Relaxed structures: P213 RhSi(100) on R-3m YOF(0001)

3 cells of RhSi(100) on 5 of YOF(0001), with [011] along [10-10]; the film is strained by −0.9% and −4.6% in the plane and +4.1% along its normal. The learned potential PET-MAD placed the film on the substrate, for up to three pairs of terminations. DFT then relaxed up to 6 Å on each side of the interface, with the rest of the substrate held and the rest of the film rigid, and the same atoms of each slab alone.

The interface (30 F, 30 O, 30 Rh, 30 Si and 30 Y atoms), relaxed in r2SCAN+rVV10:
150
Lattice="0 6.5576 0 -9.4651 -3.2788 0 0 0 43.2" pbc="T T F"
F -7.569 -2.182 6.55
F -9.463 1.097 6.55
F -5.676 1.097 6.55
F -1.891 1.097 6.55
F -3.784 4.375 6.55
Y -5.679 -1.093 7.612
Y -7.572 2.186 7.612
Y -3.786 2.186 7.612
Y 0 2.185 7.612
Y -1.893 5.464 7.612
O -9.464 -3.279 8.183
O -7.571 0 8.183
O -3.784 0 8.183
O -5.678 3.279 8.183
O -1.891 3.279 8.183
O -5.679 -1.092 9.868
O -7.572 2.186 9.868
O -3.786 2.186 9.868
O 0.001 2.186 9.868
O -1.893 5.465 9.868
Y -7.573 0.001 10.431
Y -3.787 0 10.431
Y -0.001 0 10.431
Y -5.68 3.279 10.431
Y -1.894 3.279 10.431
F -7.572 -2.186 11.49
F -5.679 1.093 11.49
F -1.893 1.093 11.49
F -3.786 4.372 11.49
F 0 4.372 11.49
F -7.572 0 12.847
F -3.786 0 12.847
F 0 0 12.847
F -5.679 3.279 12.847
F -1.893 3.279 12.847
Y -7.572 -2.186 13.893
Y -5.679 1.093 13.893
Y -1.893 1.093 13.893
Y -3.786 4.372 13.893
Y 0 4.372 13.893
O -5.679 -1.093 14.449
O -7.572 2.186 14.449
O -3.786 2.186 14.449
O 0 2.186 14.449
O -1.893 5.465 14.449
O -7.572 -2.186 16.166
O -5.679 1.093 16.166
O -1.893 1.093 16.166
O -3.786 4.372 16.166
O 0 4.372 16.166
Y -5.679 -1.093 16.721
Y -7.572 2.186 16.721
Y -3.786 2.186 16.721
Y 0 2.186 16.721
Y -1.893 5.465 16.721
F -7.572 0 17.768
F -3.786 0 17.768
F 0 0 17.768
F -5.679 3.279 17.768
F -1.893 3.279 17.768
F -9.461 -1.093 19.13
F -5.676 -1.097 19.127
F -7.562 2.182 19.135
F -3.782 2.178 19.128
F -1.89 5.472 19.139
Y -9.461 -3.273 20.179
Y -7.563 -0.003 20.175
Y -3.772 -0.012 20.184
Y -5.675 3.262 20.173
Y -1.891 3.29 20.181
O -7.564 -2.185 20.736
O -9.457 1.095 20.733
O -5.657 1.067 20.747
O -1.887 1.116 20.746
O -3.796 4.356 20.734
O -7.578 0.005 22.427
O -3.73 -0.043 22.441
O -9.457 3.277 22.418
O -5.689 3.251 22.417
O -1.886 3.329 22.448
Y -7.555 -2.188 22.982
Y -9.443 1.102 22.988
Y -5.654 1.056 23.004
Y -1.886 1.121 22.994
Y -3.821 4.341 23.002
F -5.684 -1.102 23.931
F -3.786 2.156 23.936
F -7.559 2.194 24.028
F -0.015 2.177 23.981
F -1.765 5.531 24.175
Si -1.649 -0.512 26.32
Rh -6.947 1.696 26.276
Rh -0.602 1.661 26.314
Si -4.795 2.789 26.396
Rh -3.824 4.948 26.367
Si -7.93 -0.454 26.487
Si -5.429 0.034 27.071
Si -8.605 3.272 27.135
Si -2.282 3.271 27.058
Rh -6.449 -2.17 27.224
Rh -3.249 1.079 27.193
Rh -0.126 4.383 27.214
Si -1.299 1.082 28.648
Rh -5.46 2.071 28.647
Rh -8.605 -1.178 28.707
Si -7.623 1.089 28.693
Si -4.468 4.353 28.687
Rh -2.295 5.36 28.689
Rh -6.058 -0.567 29.6
Si -3.845 0.463 29.56
Rh -9.221 2.717 29.592
Rh -2.923 2.705 29.58
Si -7.004 3.745 29.577
Si -0.714 3.748 29.586
Si -8.013 -0.561 31.113
Si -1.707 -0.563 31.102
Rh -7.022 1.716 31.06
Rh -0.72 1.71 31.059
Si -4.855 2.711 31.104
Rh -3.872 4.984 31.063
Rh -6.413 -2.197 32.003
Si -5.475 0.038 31.981
Rh -3.258 1.081 32.003
Si -8.63 3.317 31.981
Si -2.32 3.317 31.981
Rh -0.103 4.36 32.003
Rh -8.632 -1.222 33.447
Rh -5.477 2.057 33.447
Rh -2.322 5.336 33.447
Si -7.639 1.056 33.521
Si -1.329 1.056 33.521
Si -4.484 4.335 33.521
Rh -6.072 -0.586 34.364
Si -3.865 0.46 34.417
Rh -9.227 2.693 34.364
Rh -2.917 2.693 34.364
Si -7.02 3.739 34.417
Si -0.71 3.739 34.417
Rh -6.984 1.683 35.833
Rh -0.674 1.683 35.833
Rh -3.829 4.962 35.833
Si -7.993 -0.569 36.019
Si -1.683 -0.569 36.019
Si -4.838 2.71 36.019
Rh -6.438 -2.186 36.704
Si -5.431 0.038 36.726
Rh -3.283 1.093 36.704
Si -8.586 3.317 36.726
Si -2.276 3.317 36.726
Rh -0.128 4.371 36.704

The strained slab of P213 RhSi(100) alone (30 Rh and 30 Si atoms), relaxed in r2SCAN+rVV10:
60
Lattice="0 6.5576 0 -9.4651 -3.2788 0 0 0 24" pbc="T T F"
Si -7.918 -0.501 6.832
Si -1.608 -0.501 6.832
Rh -6.905 1.652 6.793
Rh -0.595 1.652 6.793
Si -4.763 2.777 6.832
Rh -3.75 4.931 6.793
Si -5.394 -0.023 7.56
Si -8.549 3.256 7.56
Si -2.239 3.256 7.56
Rh -6.389 -2.202 7.67
Rh -3.234 1.077 7.67
Rh -0.079 4.356 7.67
Rh -8.558 -1.211 9.136
Si -7.57 1.058 9.122
Si -1.26 1.058 9.122
Rh -5.403 2.068 9.136
Si -4.415 4.337 9.122
Rh -2.248 5.347 9.136
Rh -6.019 -0.588 10.041
Si -3.807 0.447 10.028
Rh -9.174 2.691 10.041
Rh -2.864 2.691 10.041
Si -6.962 3.726 10.028
Si -0.652 3.726 10.028
Rh -6.982 1.689 11.512
Rh -0.672 1.689 11.512
Rh -3.827 4.968 11.512
Si -7.97 -0.584 11.556
Si -4.815 2.695 11.556
Si -1.66 5.974 11.556
Si -5.43 0.02 12.432
Si -8.585 3.299 12.432
Si -2.275 3.299 12.432
Rh -3.213 1.064 12.454
Rh -6.368 4.342 12.454
Rh -0.058 4.342 12.454
Rh -8.587 -1.24 13.897
Rh -5.432 2.039 13.897
Rh -2.277 5.318 13.897
Si -7.594 1.038 13.971
Si -1.284 1.038 13.971
Si -4.439 4.317 13.971
Rh -6.027 -0.604 14.815
Rh -9.182 2.675 14.815
Rh -2.872 2.675 14.815
Si -3.82 0.442 14.867
Si -6.975 3.721 14.867
Si -0.665 3.721 14.867
Rh -6.939 1.665 16.283
Rh -0.629 1.665 16.283
Rh -3.784 4.944 16.283
Si -7.948 -0.587 16.469
Si -4.793 2.692 16.469
Si -1.638 5.971 16.469
Rh -6.393 -2.204 17.154
Si -5.386 0.021 17.177
Rh -3.238 1.075 17.154
Si -8.542 3.299 17.177
Si -2.232 3.299 17.177
Rh -0.083 4.353 17.154
